Relaxed structures from a DFT study of these cases:
- an O vacancy with added S near the interface of amorphous Al2O3 on amorphous In3GaZn2O8
- an O vacancy near the interface of amorphous Al2O3 on amorphous In3GaZn2O8

They can include metastable forms and reference structures, such as a clean host or a free molecule. Learned potentials proposed many of the starting structures, and made any amorphous part.

A periodic cell (Al52Ga10In30O157SZn20, charge +1, net moment 1 μB), relaxed in r2SCAN:
270
Lattice="11 0 0 0 11 0 0 0 26.1985" pbc="T T T"
O 0.356 10.12 0.191
In 8.283 3.498 0.324
O 7.527 9.451 0.254
In 2.53 3.77 0.6
O 5.563 7.112 0.589
Zn 6.895 0.209 0.826
Zn 3.551 0.383 0.76
Ga 5.735 5.231 1.045
O 9.249 5.183 0.973
In 3.491 7.455 1.087
In 9.39 9.142 1.117
O 5.961 3.181 1.157
O 1.344 7.767 1.173
O 3.853 5.216 1.407
In 0.106 6.06 1.423
Zn 0.037 2.497 1.577
O 9.173 2.265 1.713
O 3.283 9.708 1.714
O 3.303 2.079 1.891
Zn 1.343 9.744 1.939
O 1.03 4.034 2.266
O 9.435 7.502 2.435
O 5.854 0.123 2.461
O 0.861 0.838 2.528
O 8.854 10.56 2.579
Zn 8.466 5.724 2.669
In 5.326 2.138 2.82
O 6.535 5.627 2.756
O 3.987 7.288 3.142
Ga 2.344 1.565 3.423
Zn 4.14 5.219 3.392
Ga 10.342 0.154 3.484
Zn 8.878 2.78 3.525
In 4.335 9.513 3.52
O 0.59 6.56 3.636
O 0.24 9.483 3.614
O 7.17 2.009 3.945
O 9.455 4.554 4.02
Ga 10.201 7.769 4.132
O 3.599 0.446 4.249
O 4.715 3.565 4.237
O 6.183 8.956 4.214
In 7.292 10.73 4.158
In 0.658 4.484 4.322
Zn 2.356 7.166 4.257
O 10.049 1.543 4.609
In 6.439 6.917 4.552
O 1.785 2.613 4.828
O 2.672 5.337 4.819
O 8.557 7.17 5.055
O 3.023 8.761 5.171
Zn 1.233 9.497 5.314
O 8.857 10.191 5.592
In 6.38 2.909 5.655
O 6.867 5.022 5.693
O 10.88 8.152 5.912
Zn 4.344 0.543 6.034
O 6.403 0.545 6.006
In 3.239 3.853 6.057
In 8.978 5.077 6.06
O 5.272 7.033 6.325
Zn 1.239 1.549 6.401
O 0.119 4.853 6.352
In 9.141 1.079 6.466
O 4.587 2.396 6.647
O 8.222 3.021 6.786
O 1.427 10.65 6.793
In 8.889 8.463 6.86
Zn 0.445 6.615 7.047
In 3.949 8.352 7.089
Zn 5.901 5.524 7.321
O 10.734 1.688 7.55
O 2.157 2.865 7.602
O 4.348 10.377 7.636
O 9.418 6.513 7.674
O 1.877 7.837 7.82
In 6.45 10.866 8.037
O 4.252 4.752 8.116
O 7.259 8.874 8.116
Ga 0.989 9.543 8.158
O 8.358 0.677 8.431
In 3.974 2.647 8.716
O 10.242 9.286 8.823
In 7.828 2.842 8.892
In 0.421 3.031 8.885
O 6.945 4.885 8.943
O 5.949 1.827 8.953
Zn 8.744 5.682 9.267
O 4.464 8.155 9.319
O 9.603 3.927 9.692
Zn 2.478 7.639 9.724
O 1.859 9.758 9.796
In 3.978 10.224 9.865
In 5.035 5.197 10.044
In 6.658 8.313 10.034
O 3.264 1.183 10.081
In 9.266 0.083 10.187
O 1.984 3.575 10.202
Ga 10.262 8.154 10.34
O 6.07 10.378 10.289
O 10.815 1.456 10.432
O 0.677 7.013 10.42
O 8.633 7.252 10.489
Zn 1.453 0.475 10.658
O 4.683 3.321 10.844
Zn 6.02 1.684 10.948
O 8.012 1.846 10.937
O 3.342 6.292 10.949
In 1.518 5.292 11.227
O 6.17 6.472 11.258
Ga 3.076 2.635 11.57
O 10.001 9.528 11.631
In 9.649 2.856 11.745
O 3.65 9.496 12.041
Zn 7.939 6.538 12.209
In 4.554 7.532 12.192
O 1.997 1.3 12.344
O 0.121 4.197 12.306
O 5.097 1.304 12.648
O 6.271 8.701 12.573
Zn 5.401 10.426 12.745
O 2.68 4.091 12.862
O 8.403 4.724 13.104
O 9.955 1.375 13.313
Ga 9.943 8.915 13.405
In 2.362 9.175 13.627
Ga 0.761 1.166 13.668
O 8.617 7.613 13.651
Al 1.098 4.025 13.763
O 0.565 8.011 13.755
O 5.457 4.002 14.002
O 3.521 7.255 13.96
Zn 3.81 5.118 14.087
Ga 5.615 2.116 14.181
Al 7.181 4.219 14.378
O 7.436 2.462 14.533
S 9.567 4.739 14.465
O 1.172 10.641 14.535
In 7 8.604 14.558
O 6.213 10.512 14.648
O 1.036 2.613 14.734
O 1.401 5.353 14.822
O 9.349 9.915 14.89
In 8.985 1.149 15.206
Al 0.694 6.929 15.175
O 7.073 5.674 15.407
O 3.096 9.346 15.618
O 5.078 1.609 15.909
Al 3.623 7.632 15.944
O 5.557 7.691 15.945
O 3.953 5.759 15.977
O 10.201 7.265 16.04
Al 8.67 6.319 16.095
Al 6.007 0.111 16.278
Al 1.797 10.417 16.261
O 2.838 3.485 16.416
O 1.912 7.087 16.417
Al 9.738 8.966 16.38
Al 5.629 5.836 16.502
O 10.265 2.066 16.641
Al 1.153 2.591 16.555
Al 2.217 5.186 16.577
O 8.045 8.2 16.598
O 7.714 0.357 16.779
O 1.95 1.044 16.865
Al 4.37 2.874 16.998
O 0.253 9.704 16.974
O 0.462 4.254 17.115
O 5.639 4.138 17.247
O 8.755 5.107 17.411
O 5.441 9.854 17.383
Al 9.716 3.563 17.464
Al 6.44 8.258 17.502
O 7.961 2.824 17.858
O 3.909 7.748 17.908
O 6.535 6.396 17.992
Al 7.193 4.388 18.12
O 2.554 10.184 18.194
Al 7.843 1.168 18.362
O 2.438 5.299 18.373
Al 4.075 9.404 18.406
O 4.12 1.95 18.459
Al 2.445 1.064 18.716
Al 0.793 9.582 18.698
O 1.327 2.526 18.772
Al 2.656 6.942 18.886
Al 1.047 4.357 19.048
O 6.405 0.562 19.202
O 1.278 7.97 19.2
O 6.791 8.555 19.235
O 10.072 3.452 19.26
O 10.091 9.06 19.273
O 9.276 0.824 19.354
O 10.953 5.708 19.488
O 0.758 0.181 19.564
Al 10.812 1.824 19.565
Al 7.157 6.81 19.7
O 7.442 4.723 19.867
Al 10.614 7.407 19.932
Al 4.986 1.504 19.973
Al 9.362 5.015 20.047
O 8.859 6.795 20.049
O 4.495 9.356 20.169
Al 6.335 9.976 20.339
Al 9.426 10.313 20.288
O 3.279 0.829 20.419
O 3.399 6.763 20.495
O 1.811 4.273 20.846
O 5.838 2.821 20.932
O 5.884 6.386 20.869
O 7.927 10.198 21.113
O 0.385 1.889 21.285
Al 6.053 4.631 21.304
Al 4.771 7.745 21.292
O 5.501 0.348 21.427
Al 0.913 0.178 21.481
Al 3.726 10.435 21.532
Al 2.9 5.477 21.579
O 0.082 7.409 21.649
O 2.012 9.793 21.554
O 9.722 4.664 21.744
O 10.373 10.384 21.75
O 6.136 8.756 21.958
Al 1.352 3.082 22.069
O 4.313 4.561 22.172
Al 6.395 1.688 22.264
Al 1.65 8.135 22.393
Al 0.106 5.75 22.57
O 3.594 8.284 22.57
O 8.088 2.147 22.673
Al 7.527 9.496 22.685
O 7.112 4.774 22.806
O 1.891 6.304 22.756
Al 8.67 3.872 22.917
O 2.747 2.389 22.964
O 0.663 4.058 23.302
O 3.914 10.881 23.341
O 0.971 0.407 23.441
Al 4.097 3.4 23.502
O 8.965 8.852 23.492
Al 10.432 9.974 23.453
O 7 10.989 23.636
O 5.538 2.365 23.676
Al 2.599 0.875 23.893
O 0.718 8.782 23.874
O 10.09 5.932 24.002
O 4.987 6.408 24.032
Al 8.34 1.247 24.233
Al 6.525 5.715 24.221
Al 4.106 7.864 24.197
Al 5.348 10.749 24.384
O 9.253 3.459 24.55
Al 9.274 7.363 24.49
O 9.772 0.283 24.569
O 7.553 7.056 24.826
O 5.359 9.041 24.81
Al 10.95 4.072 24.904
O 3.976 3.395 25.279
O 2.792 8.036 25.34
Al 0.453 0.699 25.363
O 2.278 0.76 25.575
Al 5.646 2.586 25.599
O 6.549 4.551 25.555
Al 0.998 8.436 25.644
O 7.411 1.747 25.656
O 5.14 0.746 25.836
O 0.33 2.446 25.808
Al 6.54 8.165 25.814
O 10.23 7.834 25.882
O 1.027 5.027 25.962

A periodic cell (Al52Ga10In30O157SZn20, charge +1, net moment 1 μB), relaxed in r2SCAN:
270
Lattice="11 0 0 0 11 0 0 0 26.1985" pbc="T T T"
O 7.529 9.479 0.243
O 0.305 10.066 0.203
In 8.209 3.512 0.435
O 5.533 7.172 0.62
In 2.549 3.778 0.652
Zn 6.926 0.241 0.82
Zn 3.56 0.366 0.768
O 9.219 5.183 0.997
Ga 5.728 5.287 1.054
In 3.457 7.471 1.092
O 1.305 7.736 1.145
In 9.379 9.104 1.099
O 5.968 3.183 1.168
O 3.854 5.237 1.419
In 0.088 6.027 1.424
Zn 0.045 2.446 1.632
O 9.178 2.248 1.734
O 3.265 9.695 1.725
O 3.295 2.062 1.896
Zn 1.329 9.713 1.948
O 1.026 4.018 2.262
O 5.867 0.124 2.445
O 9.455 7.489 2.425
O 0.867 0.806 2.556
O 8.867 10.528 2.586
Zn 8.466 5.729 2.713
In 5.325 2.129 2.834
O 6.53 5.648 2.762
O 3.966 7.295 3.143
Ga 2.353 1.543 3.447
Zn 4.172 5.237 3.418
Ga 10.338 0.113 3.522
In 4.336 9.498 3.53
Zn 8.895 2.756 3.561
O 0.602 6.544 3.626
O 0.255 9.456 3.626
O 7.174 2.001 3.951
O 9.467 4.54 4.024
Ga 10.22 7.755 4.136
O 4.729 3.568 4.237
O 6.191 8.957 4.215
In 7.302 10.729 4.166
O 3.636 0.445 4.251
In 0.676 4.478 4.329
Zn 2.356 7.163 4.286
O 10.056 1.52 4.629
In 6.465 6.928 4.583
O 1.797 2.608 4.839
O 2.687 5.333 4.825
O 8.579 7.167 5.049
O 3.039 8.761 5.19
Zn 1.248 9.491 5.332
O 8.881 10.184 5.598
In 6.39 2.905 5.667
O 6.886 5.02 5.694
O 10.905 8.134 5.909
Zn 4.37 0.533 6.046
O 6.433 0.544 6.027
In 3.237 3.867 6.092
In 8.997 5.06 6.072
O 0.138 4.855 6.343
O 5.276 7.023 6.332
Zn 1.25 1.57 6.44
In 9.153 1.061 6.504
O 4.588 2.393 6.642
O 8.229 3.011 6.798
O 1.421 10.662 6.798
In 8.928 8.466 6.891
Zn 0.464 6.607 7.059
In 3.971 8.348 7.116
Zn 5.923 5.52 7.329
O 10.734 1.733 7.564
O 2.161 2.881 7.641
O 4.368 10.377 7.646
O 9.429 6.496 7.666
O 1.9 7.826 7.823
O 4.259 4.754 8.11
O 7.262 8.863 8.118
In 6.478 10.867 8.065
Ga 1.008 9.532 8.156
O 8.39 0.672 8.486
In 3.996 2.643 8.714
O 10.262 9.232 8.76
In 7.85 2.849 8.914
O 6.948 4.88 8.94
O 5.968 1.836 8.958
In 0.406 3.014 8.964
Zn 8.742 5.69 9.264
O 4.453 8.159 9.345
O 9.596 3.955 9.741
Zn 2.484 7.62 9.735
O 1.862 9.76 9.799
In 3.982 10.234 9.87
In 5.029 5.207 10.045
O 3.251 1.193 10.069
In 6.714 8.336 10.066
In 9.237 0.174 10.323
O 1.946 3.602 10.256
Ga 10.274 8.171 10.31
O 6.077 10.392 10.289
O 0.683 7.02 10.429
O 10.814 1.503 10.504
O 8.655 7.264 10.478
Zn 1.426 0.473 10.641
O 4.671 3.325 10.834
Zn 6.021 1.732 10.964
O 8.004 1.875 10.979
O 3.333 6.283 10.998
O 6.177 6.505 11.202
In 1.484 5.309 11.294
Ga 3.058 2.625 11.555
O 10.052 9.533 11.629
In 9.5 3.058 11.886
O 3.697 9.523 12.04
Zn 8.02 6.368 12.147
In 4.603 7.573 12.144
O 2.024 1.25 12.337
O 0.093 4.3 12.464
O 6.34 8.727 12.535
O 5.147 1.324 12.68
Zn 5.471 10.446 12.741
O 8.201 4.565 12.787
O 2.711 4.033 12.87
O 9.948 1.405 13.335
Ga 9.993 8.836 13.371
Ga 0.754 1.136 13.622
O 8.691 7.521 13.586
In 2.401 9.184 13.601
Al 1.163 3.992 13.82
O 0.631 7.969 13.754
O 3.616 7.271 13.944
Zn 3.864 5.163 13.976
O 5.496 4.045 14.06
Ga 5.662 2.161 14.2
Al 7.273 4.23 14.22
In 7.131 8.579 14.5
O 1.181 10.615 14.52
O 7.489 2.483 14.561
O 6.283 10.47 14.635
O 1.117 2.531 14.743
O 1.605 5.365 14.802
O 9.352 9.835 14.864
In 9.002 1.102 15.207
Al 0.778 6.904 15.178
S 10.064 4.438 15.266
O 7.308 5.565 15.439
O 3.167 9.357 15.588
O 5.095 1.588 15.906
O 4.08 5.763 15.937
Al 3.739 7.648 15.891
O 5.681 7.647 15.89
O 10.292 7.244 16.071
Al 6.021 0.075 16.245
Al 1.842 10.396 16.23
Al 8.798 6.251 16.293
O 2.817 3.49 16.45
Al 5.765 5.787 16.42
O 2.022 7.099 16.393
Al 9.787 8.938 16.372
Al 2.438 5.238 16.493
Al 1.152 2.517 16.555
O 0.12 4.233 16.663
O 8.136 8.142 16.663
O 7.721 0.327 16.773
O 10.278 1.892 16.778
O 2.02 1.016 16.854
O 0.297 9.696 16.947
Al 4.375 2.851 16.989
O 5.632 4.122 17.247
O 5.468 9.81 17.346
Al 9.561 3.426 17.465
Al 6.491 8.23 17.482
O 8.757 5.1 17.694
O 7.885 2.791 17.886
O 3.952 7.717 17.889
O 6.539 6.37 17.983
Al 7.124 4.371 18.197
O 2.591 10.161 18.188
O 2.31 5.286 18.293
Al 7.814 1.116 18.361
Al 4.108 9.374 18.382
O 4.12 1.966 18.473
O 1.304 2.613 18.613
Al 2.463 1.06 18.692
Al 0.818 9.59 18.671
Al 2.64 6.935 18.825
O 6.37 0.54 19.185
O 10.1 3.439 19.202
Al 1.091 4.354 19.231
O 1.27 7.964 19.157
O 6.767 8.543 19.231
O 9.258 0.814 19.35
O 10.109 9.083 19.252
O 0.794 0.226 19.482
Al 10.803 1.806 19.478
O 10.972 5.706 19.461
Al 7.133 6.807 19.709
O 7.391 4.718 19.924
Al 9.334 5.021 19.916
Al 10.606 7.415 19.897
Al 4.987 1.525 20
O 8.853 6.804 19.99
O 4.473 9.355 20.158
Al 6.308 9.973 20.333
Al 9.401 10.303 20.275
O 3.243 0.868 20.422
O 3.361 6.731 20.456
O 1.844 4.25 20.89
O 5.855 6.395 20.879
O 5.828 2.819 20.979
O 7.904 10.199 21.095
O 0.423 1.911 21.194
Al 6.056 4.633 21.346
Al 4.738 7.753 21.27
Al 0.93 0.198 21.439
O 5.477 0.36 21.405
O 2.009 9.792 21.512
Al 3.721 10.469 21.502
O 9.748 4.653 21.615
Al 2.894 5.505 21.625
O 0.049 7.438 21.616
O 10.379 10.417 21.705
O 6.096 8.778 21.956
Al 1.317 3.067 22.109
O 4.301 4.586 22.212
Al 6.441 1.665 22.326
Al 1.612 8.147 22.375
Al 0.009 5.762 22.515
O 3.545 8.224 22.558
O 8.106 2.284 22.686
Al 7.471 9.563 22.688
O 7.108 4.851 22.842
O 1.794 6.286 22.752
O 2.717 2.424 23.02
Al 8.742 4.088 22.967
O 0.552 4.036 23.311
O 3.898 10.884 23.309
O 0.971 0.441 23.38
Al 10.393 10.014 23.413
Al 4.092 3.417 23.534
O 8.921 8.91 23.471
O 6.938 0.078 23.56
O 5.527 2.389 23.699
O 9.748 5.887 23.777
O 0.681 8.814 23.846
Al 2.589 0.865 23.883
O 4.924 6.41 24.094
Al 4.077 7.889 24.201
Al 8.516 1.544 24.275
Al 6.484 5.761 24.251
Al 9.182 7.387 24.428
Al 5.338 10.791 24.363
O 9.79 0.335 24.549
O 9.275 3.356 24.593
O 7.481 7.126 24.83
O 5.324 9.081 24.802
Al 0.007 3.858 24.965
O 3.964 3.396 25.312
O 2.751 8.046 25.329
Al 0.464 0.612 25.382
O 2.277 0.623 25.554
Al 5.636 2.578 25.611
O 6.548 4.608 25.591
Al 0.958 8.41 25.618
O 7.416 1.778 25.662
O 5.131 0.759 25.835
O 10.205 7.771 25.802
Al 6.495 8.223 25.831
O 0.381 2.335 25.858
O 0.981 4.959 25.946

A periodic cell (Al52Ga10In30O157SZn20, charge +4, net moment 2 μB), relaxed in r2SCAN:
270
Lattice="11 0 0 0 11 0 0 0 26.1985" pbc="T T T"
In 8.217 3.522 0.216
O 0.388 10.106 0.198
O 7.555 9.425 0.264
In 2.576 3.772 0.6
O 5.586 7.109 0.588
Zn 6.863 0.141 0.833
Zn 3.546 0.377 0.772
Ga 5.742 5.239 1.045
O 5.984 3.157 1.125
O 9.319 5.021 1.13
In 3.535 7.474 1.101
In 9.43 9.169 1.111
O 1.39 7.761 1.192
O 3.872 5.219 1.418
In 0.182 6.053 1.476
Zn 0.145 2.495 1.575
O 3.29 9.708 1.731
O 9.241 2.566 1.769
O 3.303 2.086 1.896
Zn 1.353 9.745 1.945
O 1.068 4.048 2.313
O 9.453 7.484 2.4
O 5.845 0.13 2.476
O 8.874 10.703 2.495
O 0.855 0.868 2.563
Zn 8.46 5.755 2.744
In 5.328 2.154 2.804
O 6.546 5.617 2.752
O 4.038 7.281 3.172
Ga 2.35 1.606 3.449
Zn 4.114 5.194 3.401
Ga 10.338 0.169 3.527
In 4.334 9.54 3.535
Zn 8.876 2.829 3.632
O 0.202 9.489 3.587
O 0.594 6.571 3.655
O 7.176 2.032 3.932
O 9.456 4.593 4.068
Ga 10.185 7.767 4.119
In 7.277 10.771 4.148
O 3.595 0.467 4.25
O 4.699 3.549 4.234
O 6.176 8.994 4.25
Zn 2.374 7.17 4.252
In 0.654 4.497 4.365
In 6.364 6.937 4.532
O 10.046 1.579 4.634
O 2.665 5.348 4.837
O 1.776 2.634 4.865
O 8.514 7.191 5.007
O 2.992 8.785 5.153
Zn 1.201 9.502 5.292
O 8.862 10.241 5.532
In 6.345 2.93 5.644
O 6.83 5.044 5.684
O 10.831 8.177 5.89
Zn 4.314 0.584 6.026
O 6.394 0.604 6.011
In 3.192 3.891 6.116
In 8.936 5.112 6.079
O 5.205 7.044 6.315
Zn 1.196 1.582 6.429
O 0.085 4.875 6.388
In 9.103 1.101 6.488
O 4.552 2.426 6.66
O 8.184 3.043 6.8
In 8.836 8.502 6.801
O 1.391 10.679 6.751
Zn 0.397 6.649 7.039
In 3.892 8.383 7.07
Zn 5.84 5.532 7.298
O 10.694 1.675 7.594
O 4.3 10.423 7.628
O 2.1 2.892 7.656
O 9.352 6.561 7.651
O 1.8 7.884 7.798
O 7.163 8.923 7.998
In 6.392 10.92 8.039
O 4.17 4.772 8.092
Ga 0.917 9.597 8.119
O 8.306 0.692 8.453
In 3.935 2.646 8.711
O 10.159 9.339 8.735
In 7.766 2.867 8.9
In 0.338 3.052 8.92
O 6.852 4.893 8.922
O 5.89 1.839 9.001
Zn 8.653 5.697 9.217
O 4.334 8.176 9.258
O 9.524 3.977 9.707
Zn 2.354 7.653 9.697
O 1.759 9.807 9.771
In 3.875 10.262 9.822
In 6.549 8.299 9.864
In 4.901 5.243 10.011
O 3.159 1.227 10.082
In 9.235 0.192 10.225
Ga 10.142 8.193 10.217
O 1.805 3.656 10.294
O 5.973 10.316 10.299
O 0.536 7.035 10.381
O 8.504 7.328 10.357
O 10.749 1.554 10.485
Zn 1.349 0.505 10.666
O 4.57 3.373 10.83
O 7.942 1.835 10.942
Zn 5.962 1.862 11.004
O 3.193 6.329 10.961
O 6.027 6.605 11.096
In 1.347 5.367 11.31
Ga 2.953 2.659 11.537
O 9.944 9.544 11.55
In 9.411 3.076 11.827
Zn 7.873 6.424 12.015
O 3.571 9.54 11.977
In 4.471 7.608 12.108
O 1.889 1.335 12.362
O 7.929 4.573 12.441
Zn 5.446 10.474 12.543
O 4.965 1.307 12.62
O 10.978 4.351 12.561
O 6.166 8.728 12.628
O 2.656 4.093 12.873
O 9.861 1.348 13.245
Ga 9.952 8.772 13.266
O 8.612 7.515 13.452
In 2.362 9.226 13.611
Ga 0.638 1.129 13.666
O 0.606 7.962 13.698
Al 1.159 3.984 13.816
O 3.526 7.271 13.928
O 5.416 4.096 14.031
Al 7.235 4.218 14.016
Zn 3.838 5.225 13.964
Ga 5.454 2.208 14.121
O 7.282 2.42 14.188
In 7.085 8.556 14.464
O 1.165 10.645 14.557
O 6.564 10.603 14.611
In 8.508 0.831 14.778
O 1.012 2.557 14.782
O 9.368 9.77 14.772
S 9.575 3.957 14.858
O 1.412 5.28 14.931
Al 0.761 6.906 15.146
O 7.302 5.592 15.3
O 3.176 9.398 15.569
O 5.092 1.571 15.865
O 9.477 2.731 15.891
O 4.074 5.8 15.928
O 10.204 7.156 15.924
Al 3.725 7.677 15.893
O 5.68 7.666 15.856
Al 6.065 0.099 16.25
Al 8.642 6.365 16.308
O 2.008 7.131 16.343
Al 9.806 8.908 16.295
Al 1.833 10.403 16.269
O 3 3.522 16.388
Al 5.779 5.765 16.359
Al 1.462 2.659 16.51
Al 2.44 5.277 16.525
O 8.13 8.181 16.625
O 7.765 0.382 16.771
O 1.846 1.04 16.925
O 0.287 9.641 16.949
Al 4.498 2.833 17.015
O 0.433 3.932 17.2
O 5.733 4.108 17.202
O 5.481 9.823 17.31
O 8.795 5.095 17.517
Al 6.475 8.236 17.47
Al 9.7 3.566 17.567
O 6.636 6.367 17.893
O 3.981 7.739 17.872
O 8.011 2.786 17.983
O 2.598 10.171 18.147
Al 7.216 4.348 18.169
O 2.428 5.299 18.308
Al 7.879 1.11 18.392
O 4.168 1.906 18.45
Al 4.129 9.397 18.389
Al 0.829 9.546 18.697
Al 2.47 1.022 18.794
Al 2.727 6.927 18.88
O 1.435 2.494 18.954
Al 1.097 4.305 19.076
O 6.432 0.496 19.193
O 1.335 7.933 19.165
O 6.813 8.515 19.202
O 9.364 0.769 19.312
O 10.098 3.382 19.332
O 10.152 9.016 19.281
O 10.968 5.659 19.431
O 0.823 0.14 19.596
Al 10.883 1.793 19.666
Al 7.202 6.787 19.691
O 7.468 4.716 19.889
Al 10.672 7.361 19.922
Al 5.029 1.451 19.985
Al 9.397 4.996 20.082
O 8.902 6.775 20.058
O 4.532 9.322 20.152
Al 6.373 9.927 20.342
Al 9.481 10.265 20.288
O 3.346 0.768 20.428
O 3.437 6.727 20.487
O 5.908 6.354 20.833
O 5.88 2.784 20.926
O 1.819 4.296 20.879
O 7.973 10.165 21.096
Al 6.077 4.605 21.305
Al 4.813 7.711 21.28
O 5.554 0.305 21.44
O 0.414 1.841 21.37
Al 0.949 0.131 21.531
Al 2.943 5.468 21.608
O 0.159 7.346 21.629
O 2.044 9.754 21.567
Al 3.767 10.369 21.556
O 9.765 4.646 21.773
O 10.405 10.344 21.762
O 6.189 8.712 21.927
Al 1.393 3.068 22.089
O 4.351 4.525 22.166
Al 6.427 1.662 22.266
Al 1.69 8.108 22.407
Al 0.177 5.724 22.595
O 3.651 8.288 22.554
O 8.12 2.104 22.709
Al 7.571 9.45 22.669
O 7.14 4.743 22.799
O 1.964 6.298 22.804
Al 8.692 3.835 22.914
O 2.785 2.354 22.962
O 0.721 4.04 23.331
O 3.937 10.854 23.355
O 1.004 0.352 23.476
Al 4.131 3.37 23.5
O 9.002 8.817 23.488
Al 10.464 9.937 23.467
O 7.028 10.925 23.645
O 5.569 2.325 23.688
Al 2.63 0.854 23.909
O 0.737 8.735 23.883
O 10.189 5.935 24.039
O 5.021 6.393 23.991
Al 8.332 1.138 24.237
Al 6.56 5.714 24.195
Al 4.132 7.839 24.191
Al 5.37 10.702 24.382
Al 9.329 7.348 24.495
O 9.793 0.237 24.581
O 9.267 3.535 24.563
O 7.606 7.029 24.832
O 5.394 9.002 24.804
Al 10.973 4.087 24.913
O 4.003 3.368 25.277
O 2.827 8.023 25.346
Al 0.469 0.685 25.36
O 2.292 0.797 25.593
Al 5.63 2.511 25.6
O 6.562 4.592 25.561
O 7.447 1.697 25.672
Al 1.032 8.405 25.652
O 5.155 0.696 25.843
O 0.282 2.423 25.821
Al 6.58 8.138 25.807
O 10.258 7.806 25.916
O 1.045 5.004 26.006
